Relaxed surfaces of CsSH (Pnna)

Miller indices refer to the conventional cell with roughly a = 5.9 Å, b = 18.5 Å, c = 5.9 Å. A slab's termination, or an adsorbate's site, needn't be the most stable one. Unless it was free, the lattice is the bulk crystal's, which may come from another functional.

A (001) slab (16 Cs, 16 H and 16 S atoms), relaxed in r2SCAN:
48
Lattice="5.9216 0 0 0 18.4521 0 0 0 27.1979" pbc="T T F"
H 1.23 2.328 7.946
H 1.731 16.124 7.946
Cs 4.441 9.226 9.149
Cs 4.441 0 9.314
S 1.476 2.29 9.267
Cs 4.428 4.506 9.266
S 1.446 6.905 9.264
S 1.515 11.547 9.264
Cs 4.455 13.946 9.266
S 1.485 16.162 9.267
H 0.559 6.924 10.283
H 2.402 11.528 10.283
H 3.48 6.928 11.159
H 5.402 11.524 11.159
Cs 1.48 0 12.046
Cs 1.489 4.626 12.138
S 4.453 6.913 12.102
S 4.429 11.539 12.102
Cs 1.471 13.826 12.138
S 4.53 2.291 12.18
Cs 1.48 9.226 12.208
S 4.353 16.161 12.18
H 3.541 2.281 13.103
H 5.341 16.172 13.103
H 0.581 2.281 14.095
H 2.38 16.172 14.095
S 1.569 2.291 15.018
Cs 4.441 9.226 14.99
S 1.392 16.161 15.018
Cs 4.45 4.626 15.059
S 1.492 6.913 15.096
S 1.469 11.539 15.096
Cs 4.432 13.826 15.059
Cs 4.441 0 15.152
H 0.519 6.928 16.038
H 2.442 11.524 16.038
H 3.52 6.924 16.915
H 5.363 11.528 16.915
Cs 1.48 0 17.883
S 4.437 2.29 17.931
Cs 1.467 4.506 17.932
S 4.407 6.905 17.934
S 4.475 11.547 17.934
Cs 1.494 13.946 17.932
S 4.446 16.162 17.931
Cs 1.48 9.226 18.049
H 4.191 2.328 19.252
H 4.692 16.124 19.252

A (001) slab (16 Cs, 16 H and 16 S atoms), relaxed in r2SCAN with the first 16 atoms held:
48
Lattice="5.9216 0 0 0 18.4521 0 0 0 28.4127" pbc="T T F"
H 0.573 6.945 12.201
H 2.388 11.507 12.201
H 3.534 6.945 13.246
H 5.349 11.507 13.246
Cs 1.48 0 14.121
S 4.504 2.305 14.227
Cs 1.484 4.613 14.206
S 4.504 6.921 14.186
S 4.378 11.531 14.186
Cs 1.476 13.839 14.206
S 4.378 16.147 14.227
Cs 1.48 9.226 14.291
H 3.534 2.281 15.167
H 5.349 16.171 15.167
H 0.573 2.281 16.211
H 2.388 16.171 16.211
Cs 1.426 0.204 8.202
S 4.451 15.665 8.278
Cs 1.507 13.878 8.449
S 4.41 2.042 8.462
H 5.247 16.066 9.291
H 3.414 2.221 9.355
H 2.446 16.207 10.247
H 0.702 2.417 10.342
Cs 4.431 4.526 11.007
Cs 4.477 9.175 11.216
S 1.511 11.613 11.176
S 1.469 16.163 11.181
S 1.543 7.01 11.269
Cs 4.468 0.07 11.361
S 1.518 2.255 11.406
Cs 4.44 13.979 11.5
Cs 4.443 4.753 16.913
S 1.443 11.481 17.007
Cs 4.414 9.296 17.052
S 1.418 16.236 17.144
S 1.45 2.387 17.237
S 1.492 6.937 17.231
Cs 4.406 18.401 17.196
Cs 4.451 13.752 17.406
H 2.258 11.643 18.071
H 0.515 6.98 18.166
H 3.636 6.84 19.122
H 5.468 11.447 19.058
Cs 1.454 4.652 19.964
S 4.472 11.268 19.95
S 4.432 6.439 20.135
Cs 1.534 9.43 20.211

A (100) slab (16 Cs, 16 H and 16 S atoms), relaxed in r2SCAN:
48
Lattice="5.9313 0 0 0 18.4521 0 0 0 27.0775" pbc="T T F"
H 1.058 11.459 7.976
H 1.907 16.22 7.976
Cs 4.531 0.053 9.193
S 1.571 2.283 9.165
Cs 4.448 4.613 9.159
S 1.394 6.944 9.165
Cs 4.366 9.173 9.193
S 1.481 11.548 9.249
Cs 4.448 13.839 9.229
S 1.485 16.131 9.249
H 2.41 2.277 10.224
H 0.556 6.949 10.224
H 5.412 11.494 11.129
H 3.485 16.184 11.129
S 4.477 2.314 12.056
Cs 1.483 4.613 12.061
S 4.42 6.912 12.056
Cs 1.566 9.234 12.078
S 4.498 11.529 12.124
Cs 1.483 13.839 12.091
S 4.399 16.15 12.124
Cs 1.399 18.444 12.078
H 3.494 2.283 12.984
H 5.403 6.943 12.984
H 0.528 11.509 14.094
H 2.437 16.169 14.094
Cs 4.532 0.008 15
S 1.532 2.303 14.954
Cs 4.448 4.613 14.986
S 1.433 6.923 14.954
Cs 4.365 9.218 15
S 1.512 11.54 15.021
Cs 4.448 13.839 15.017
S 1.454 16.138 15.021
H 2.447 2.268 15.949
H 0.519 6.958 15.949
H 5.375 11.503 16.854
H 3.522 16.175 16.854
S 4.446 2.322 17.829
Cs 1.483 4.613 17.849
S 4.451 6.904 17.829
Cs 1.565 9.28 17.885
S 4.537 11.509 17.912
Cs 1.483 13.839 17.919
S 4.36 16.17 17.912
Cs 1.401 18.399 17.885
H 4.024 2.233 19.102
H 4.873 6.993 19.102

A (141) slab (32 Cs, 32 H and 32 S atoms), relaxed in r2SCAN:
96
Lattice="8.3812 0 0 -0.0273 24.9291 0 0 0 27.6749" pbc="T T F"
H 6.376 4.189 7.977
H 6.338 22.891 7.981
H 0.73 10.195 9.11
H 0.706 16.438 9.124
H 3.372 22.599 9.118
H 3.394 3.966 9.153
Cs 4.119 7.248 9.235
Cs 4.112 13.359 9.204
Cs 8.353 0.873 9.276
S 2.055 3.914 9.322
S 6.216 3.966 9.292
Cs 0.019 7.078 9.346
S 6.307 10.116 9.253
S 2.07 10.218 9.279
S 2.05 16.428 9.267
S 6.278 16.356 9.262
Cs 4.161 19.427 9.336
Cs 8.312 19.6 9.276
S 2.034 22.609 9.301
S 6.2 22.656 9.297
Cs 4.183 0.864 9.408
Cs 0.001 13.335 9.364
H 6.313 9.346 10.361
H 6.281 15.598 10.379
H 2.047 20.754 11.3
H 2.041 2.089 11.356
S 2.022 1.118 12.302
Cs 4.232 4.209 12.313
Cs 8.32 4.269 12.252
S 2.125 7.382 12.287
H 4.929 7.35 12.302
S 6.28 7.352 12.31
Cs 0.005 10.466 12.294
Cs 4.163 10.493 12.285
S 2.131 13.615 12.291
H 4.92 13.609 12.281
S 6.271 13.585 12.286
Cs 0.042 16.656 12.333
Cs 4.081 16.715 12.273
S 2.016 19.82 12.282
S 6.225 19.751 12.347
H 7.575 19.761 12.33
Cs -0.017 22.919 12.305
Cs 4.164 22.871 12.282
S 6.257 1.055 12.379
H 7.608 1.099 12.363
H 2.126 6.43 13.248
H 2.118 12.698 13.285
H 6.222 17.866 14.39
H 6.214 24.135 14.427
H 0.76 4.537 15.311
S 2.111 4.58 15.296
H 0.765 10.804 15.345
S 2.116 10.814 15.328
Cs 8.298 13.909 15.342
Cs 0.048 1.367 15.423
Cs 4.136 1.426 15.362
S 6.346 4.518 15.373
Cs 8.358 7.646 15.37
Cs 4.177 7.693 15.392
S 6.324 10.744 15.393
Cs 4.259 13.85 15.402
S 6.21 16.95 15.384
S 2.069 16.98 15.389
H 3.42 16.956 15.394
Cs 4.177 20.072 15.39
Cs 8.335 20.099 15.381
S 2.06 23.212 15.365
H 3.412 23.214 15.373
S 6.215 23.183 15.388
H 6.327 3.547 16.319
H 6.294 9.81 16.375
H 2.059 14.966 17.295
H 2.027 21.219 17.313
Cs 4.185 4.771 18.267
Cs 4.18 11.137 18.339
Cs 8.34 17.229 18.311
Cs 8.321 23.486 18.329
S 2.151 1.669 18.383
S 6.313 1.722 18.353
Cs 0.015 4.763 18.399
S 2.14 7.909 18.378
S 6.307 7.956 18.374
Cs 0.028 10.965 18.399
S 6.291 14.137 18.408
S 2.063 14.209 18.413
S 6.27 20.347 18.396
S 2.034 20.449 18.422
Cs 4.221 23.317 18.44
H 4.973 1.669 18.522
Cs 4.228 17.205 18.471
H 4.968 7.965 18.557
H 7.634 14.127 18.551
H 7.61 20.37 18.565
H 1.991 1.446 19.698
H 2.002 7.674 19.694

A (011) slab (32 Cs, 32 H and 32 S atoms), relaxed in r2SCAN:
96
Lattice="11.8432 0 0 0 19.3819 0 0 0 27.6734" pbc="T T F"
Cs 7.345 2.982 8.409
Cs 10.42 12.673 8.409
S 4.612 0.888 9.024
S 10.125 0.961 9.012
S 1.31 10.579 9.024
S 7.64 10.652 9.012
Cs 4.429 8.521 9.519
Cs 1.493 18.212 9.519
Cs 10.41 8.287 9.605
Cs 7.355 17.978 9.605
H 3.564 1.278 9.775
H 2.358 10.969 9.775
H 9.276 1.144 10.05
H 8.489 10.835 10.05
S 7.398 6.061 10.157
S 10.367 15.752 10.157
S 1.479 6.182 10.455
S 4.442 15.873 10.455
H 0.74 1.607 10.708
H 5.181 11.298 10.708
H 6.399 1.437 10.905
H 11.366 11.128 10.905
Cs 10.569 3.841 11.129
Cs 4.213 3.88 11.143
H 6.486 6.332 11.116
Cs 7.195 13.532 11.129
Cs 1.708 13.571 11.143
H 11.279 16.023 11.116
H 0.59 6.52 11.413
H 5.332 16.211 11.413
S 1.507 1.672 11.816
S 7.372 1.755 11.795
S 4.415 11.363 11.816
S 10.393 11.446 11.795
H 9.392 6.697 12.145
H 8.373 16.388 12.145
H 3.509 6.776 12.18
H 2.413 16.467 12.18
Cs 1.504 9.285 12.514
Cs 7.374 9.269 12.466
Cs 4.418 18.976 12.514
Cs 10.391 18.96 12.466
S 4.518 7.035 13.046
S 1.404 16.726 13.046
S 10.326 7.024 13.066
S 7.439 16.715 13.066
Cs 7.388 4.796 13.721
Cs 10.377 14.487 13.721
Cs 1.466 4.895 13.953
Cs 4.455 14.586 13.953
S 4.404 2.667 14.607
S 10.439 2.656 14.627
S 7.326 12.347 14.627
S 1.517 12.358 14.607
Cs 1.452 0.422 15.207
Cs 7.425 0.406 15.159
Cs 4.469 10.113 15.207
Cs 10.339 10.097 15.159
H 9.431 2.915 15.494
H 3.47 2.994 15.528
H 8.334 12.606 15.494
H 2.451 12.685 15.528
S 1.45 7.936 15.878
S 7.428 8.019 15.858
S 4.471 17.627 15.878
S 10.337 17.71 15.858
H 6.511 3.171 16.26
H 11.254 12.862 16.26
Cs 4.648 5.85 16.545
Cs 10.135 5.811 16.53
Cs 1.274 15.541 16.545
Cs 7.63 15.502 16.53
H 0.564 3.359 16.558
H 5.357 13.05 16.558
H 0.477 8.254 16.768
H 5.445 17.945 16.768
H 6.662 8.084 16.965
H 11.103 17.775 16.965
S 7.401 3.509 17.219
S 10.364 13.2 17.219
S 1.476 3.63 17.517
S 4.446 13.321 17.517
H 3.354 8.547 17.624
H 2.567 18.238 17.624
H 9.485 8.413 17.898
H 8.279 18.104 17.898
Cs 4.488 1.404 18.068
Cs 1.434 11.095 18.068
Cs 10.35 1.17 18.154
Cs 7.415 10.861 18.154
S 10.534 8.803 18.649
S 7.231 18.494 18.649
S 4.203 8.73 18.661
S 1.718 18.421 18.661
Cs 1.423 6.708 19.265
Cs 4.498 16.399 19.265

A (010) slab (8 Cs, 8 H and 8 S atoms), relaxed in r2SCAN:
24
Lattice="5.9216 0 0 0 5.9313 0 0 0 34.8321" pbc="T T F"
Cs 1.534 1.673 8.792
H 3.817 0.373 10.418
H 0.382 5.217 10.436
S 4.491 1.533 10.557
S 1.552 4.56 10.565
Cs 4.431 4.425 12.8
Cs 1.489 1.437 12.901
S 4.486 1.498 15.134
S 1.526 4.418 15.135
H 3.526 2.45 15.159
H 0.552 3.48 15.151
Cs 1.479 1.4 17.426
Cs 4.442 4.531 17.406
S 4.396 1.514 19.697
H 5.369 2.451 19.681
H 2.395 3.482 19.673
S 1.436 4.434 19.698
Cs 4.433 4.494 21.931
Cs 1.491 1.507 22.032
S 4.37 1.371 24.267
S 1.431 4.399 24.276
H 5.54 0.715 24.396
H 2.104 5.559 24.414
Cs 4.388 4.258 26.04

A (001) slab (24 Cs, 24 H and 24 S atoms), relaxed in r2SCAN with the first 28 atoms held:
72
Lattice="5.9216 0 0 0 18.4521 0 0 0 33.1292" pbc="T T F"
H 3.534 2.281 13.077
H 5.349 16.171 13.077
H 0.573 2.281 14.121
H 2.388 16.171 14.121
Cs 4.441 9.226 14.997
S 1.543 2.305 15.061
Cs 4.445 4.613 15.082
S 1.543 6.921 15.102
S 1.418 11.531 15.102
Cs 4.437 13.839 15.082
S 1.418 16.147 15.061
Cs 4.441 0 15.167
H 0.573 6.945 16.042
H 2.388 11.507 16.042
H 3.534 6.945 17.087
H 5.349 11.507 17.087
Cs 1.48 0 17.962
Cs 1.484 4.613 18.047
S 4.504 6.921 18.027
S 4.378 11.531 18.027
Cs 1.476 13.839 18.047
S 4.504 2.305 18.068
Cs 1.48 9.226 18.132
S 4.378 16.147 18.068
H 3.534 2.281 19.008
H 5.349 16.171 19.008
H 0.573 2.281 20.053
H 2.388 16.171 20.053
H 1.211 2.305 7.959
H 1.75 16.147 7.959
Cs 4.441 9.226 9.163
Cs 4.441 0 9.311
S 1.475 2.295 9.276
Cs 4.431 4.51 9.273
S 1.473 6.907 9.272
S 1.488 11.545 9.272
Cs 4.451 13.942 9.273
S 1.486 16.157 9.276
H 0.581 6.931 10.286
H 2.38 11.521 10.286
H 3.479 6.924 11.18
H 5.404 11.528 11.18
Cs 1.48 0 12.058
S 4.454 6.912 12.121
S 4.428 11.54 12.121
S 4.534 2.293 12.168
Cs 1.487 4.628 12.158
Cs 1.48 9.226 12.222
Cs 1.474 13.824 12.158
S 4.349 16.16 12.168
Cs 4.441 9.226 20.907
S 1.573 2.293 20.962
Cs 4.448 4.628 20.971
S 1.493 6.912 21.008
S 1.468 11.54 21.008
Cs 4.435 13.824 20.971
S 1.388 16.16 20.962
Cs 4.441 0 21.071
H 0.518 6.924 21.949
H 2.443 11.528 21.949
H 3.542 6.931 22.843
H 5.341 11.521 22.843
Cs 1.48 0 23.818
S 4.435 2.295 23.853
Cs 1.47 4.51 23.856
S 4.434 6.907 23.857
S 4.449 11.545 23.857
Cs 1.49 13.942 23.856
S 4.447 16.157 23.853
Cs 1.48 9.226 23.967
H 4.172 2.305 25.171
H 4.71 16.147 25.171

A (100) slab (24 Cs, 24 H and 24 S atoms), relaxed in r2SCAN with the first 28 atoms held:
72
Lattice="5.9313 0 0 0 18.4521 0 0 0 32.9992" pbc="T T F"
H 3.488 2.281 12.966
H 5.409 6.945 12.966
H 0.522 11.507 14.112
H 2.443 16.171 14.112
Cs 4.534 0 15.019
S 1.503 2.305 14.956
Cs 4.448 4.613 15.015
S 1.462 6.921 14.956
Cs 4.363 9.226 15.019
Cs 4.448 13.839 15.023
S 1.462 11.531 15.082
S 1.503 16.147 15.082
H 2.443 2.281 15.927
H 0.522 6.945 15.927
H 5.409 11.507 17.072
H 3.488 16.171 17.072
S 4.428 2.305 17.917
S 4.469 6.921 17.917
Cs 1.398 0 17.98
Cs 1.483 4.613 17.976
Cs 1.568 9.226 17.98
S 4.469 11.531 18.043
Cs 1.483 13.839 17.984
S 4.428 16.147 18.043
H 3.488 2.281 18.888
H 5.409 6.945 18.888
H 0.522 11.507 20.033
H 2.443 16.171 20.033
H 1.059 11.482 8.005
H 1.907 16.196 8.005
Cs 4.528 0.051 9.201
S 1.564 2.279 9.164
Cs 4.448 4.613 9.162
S 1.401 6.947 9.164
Cs 4.369 9.175 9.201
S 1.481 11.553 9.279
Cs 4.448 13.839 9.254
S 1.484 16.126 9.279
H 2.403 2.279 10.222
H 0.563 6.947 10.222
H 5.403 11.498 11.164
H 3.494 16.18 11.164
S 4.485 2.304 12.053
Cs 1.483 4.613 12.076
S 4.412 6.922 12.053
Cs 1.565 9.231 12.098
Cs 1.483 13.839 12.119
Cs 1.401 18.448 12.098
S 4.488 11.539 12.159
S 4.409 16.139 12.159
S 1.522 2.313 20.841
S 1.443 6.913 20.841
Cs 4.53 0.004 20.901
Cs 4.448 4.613 20.88
Cs 4.366 9.222 20.901
S 1.519 11.53 20.946
Cs 4.448 13.839 20.924
S 1.447 16.148 20.946
H 2.437 2.272 21.835
H 0.528 6.954 21.835
H 5.368 11.505 22.777
H 3.529 16.173 22.777
S 4.447 2.326 23.72
Cs 1.483 4.613 23.745
S 4.45 6.9 23.72
Cs 1.562 9.277 23.798
S 4.53 11.505 23.835
Cs 1.483 13.839 23.837
S 4.367 16.173 23.835
Cs 1.403 18.401 23.798
H 4.024 2.256 24.994
H 4.873 6.97 24.994
